Relaxed structures: Pnma GeSe(100) on F-43m InSb(110)

5 cells of GeSe(100) on 3 of InSb(110), with [001] along [1-10]; the film is strained by +3.5% and +1.0% in the plane and −0.9% along its normal. The learned potential PET-MAD placed the film on the substrate, for up to three pairs of terminations. DFT then relaxed up to 6 Å on each side of the interface, with the rest of the substrate held and the rest of the film rigid, and the same atoms of each slab alone.

The strained slab of Pnma GeSe(100) alone (50 Ge and 50 Se atoms), relaxed in r2SCAN+rVV10:
100
Lattice="4.6157 0 0 0 19.5826 0 0 0 38.4" pbc="T T F"
Ge 2.168 1.416 7.013
Ge 2.167 5.333 7.011
Ge 2.165 9.252 7.011
Ge 2.166 13.166 7.013
Ge 2.166 17.081 7.011
Se 3.857 3.375 7.212
Se 3.854 7.293 7.214
Se 3.857 11.209 7.213
Se 3.856 15.123 7.214
Se 3.855 19.039 7.214
Se 1.558 1.418 9.46
Se 1.557 5.337 9.457
Se 1.558 9.252 9.458
Se 1.558 13.168 9.459
Se 1.558 17.083 9.458
Ge 4.483 3.376 9.677
Ge 4.481 7.294 9.679
Ge 4.482 11.21 9.678
Ge 4.481 15.125 9.679
Ge 4.483 19.042 9.678
Ge 3.382 1.426 12.422
Ge 3.382 5.343 12.422
Ge 3.382 9.259 12.422
Ge 3.382 13.176 12.422
Ge 3.382 17.092 12.422
Se 1.711 3.376 12.703
Se 1.711 7.293 12.703
Se 1.711 11.209 12.703
Se 1.711 15.126 12.703
Se 1.711 19.042 12.703
Se 4.021 1.415 14.894
Se 4.021 5.331 14.894
Se 4.021 9.248 14.894
Se 4.021 13.165 14.894
Se 4.021 17.081 14.894
Ge 1.075 3.38 15.177
Ge 1.075 7.297 15.177
Ge 1.075 11.213 15.177
Ge 1.075 15.13 15.177
Ge 1.075 19.046 15.177
Ge 2.201 1.406 17.823
Ge 2.201 5.323 17.823
Ge 2.201 9.239 17.823
Ge 2.201 13.156 17.823
Ge 2.201 17.072 17.823
Se 3.87 3.373 18.104
Se 3.87 7.29 18.104
Se 3.87 11.206 18.104
Se 3.87 15.123 18.104
Se 3.87 19.039 18.104
Se 1.56 1.414 20.295
Se 1.56 5.33 20.295
Se 1.56 9.247 20.295
Se 1.56 13.164 20.295
Se 1.56 17.08 20.295
Ge 4.505 3.363 20.577
Ge 4.505 7.28 20.577
Ge 4.505 11.196 20.577
Ge 4.505 15.113 20.577
Ge 4.505 19.029 20.577
Ge 3.382 1.426 23.226
Ge 3.382 5.343 23.226
Ge 3.382 9.259 23.226
Ge 3.382 13.176 23.226
Ge 3.382 17.092 23.226
Se 1.711 3.376 23.507
Se 1.711 7.293 23.507
Se 1.711 11.209 23.507
Se 1.711 15.126 23.507
Se 1.711 19.042 23.507
Se 4.021 1.415 25.698
Se 4.021 5.331 25.698
Se 4.021 9.248 25.698
Se 4.021 13.165 25.698
Se 4.021 17.081 25.698
Ge 1.075 3.38 25.981
Ge 1.075 7.297 25.981
Ge 1.075 11.213 25.981
Ge 1.075 15.13 25.981
Ge 1.075 19.046 25.981
Ge 2.191 1.418 28.751
Ge 2.191 5.335 28.751
Ge 2.191 9.251 28.751
Ge 2.191 13.168 28.751
Ge 2.191 17.084 28.751
Se 3.876 3.375 28.977
Se 3.876 7.292 28.977
Se 3.876 11.208 28.977
Se 3.876 15.125 28.977
Se 3.876 19.041 28.977
Se 1.558 1.415 31.204
Se 1.558 5.332 31.204
Se 1.558 9.248 31.204
Se 1.558 13.165 31.204
Se 1.558 17.081 31.204
Ge 4.48 3.373 31.424
Ge 4.48 7.29 31.424
Ge 4.48 11.206 31.424
Ge 4.48 15.123 31.424
Ge 4.48 19.039 31.424
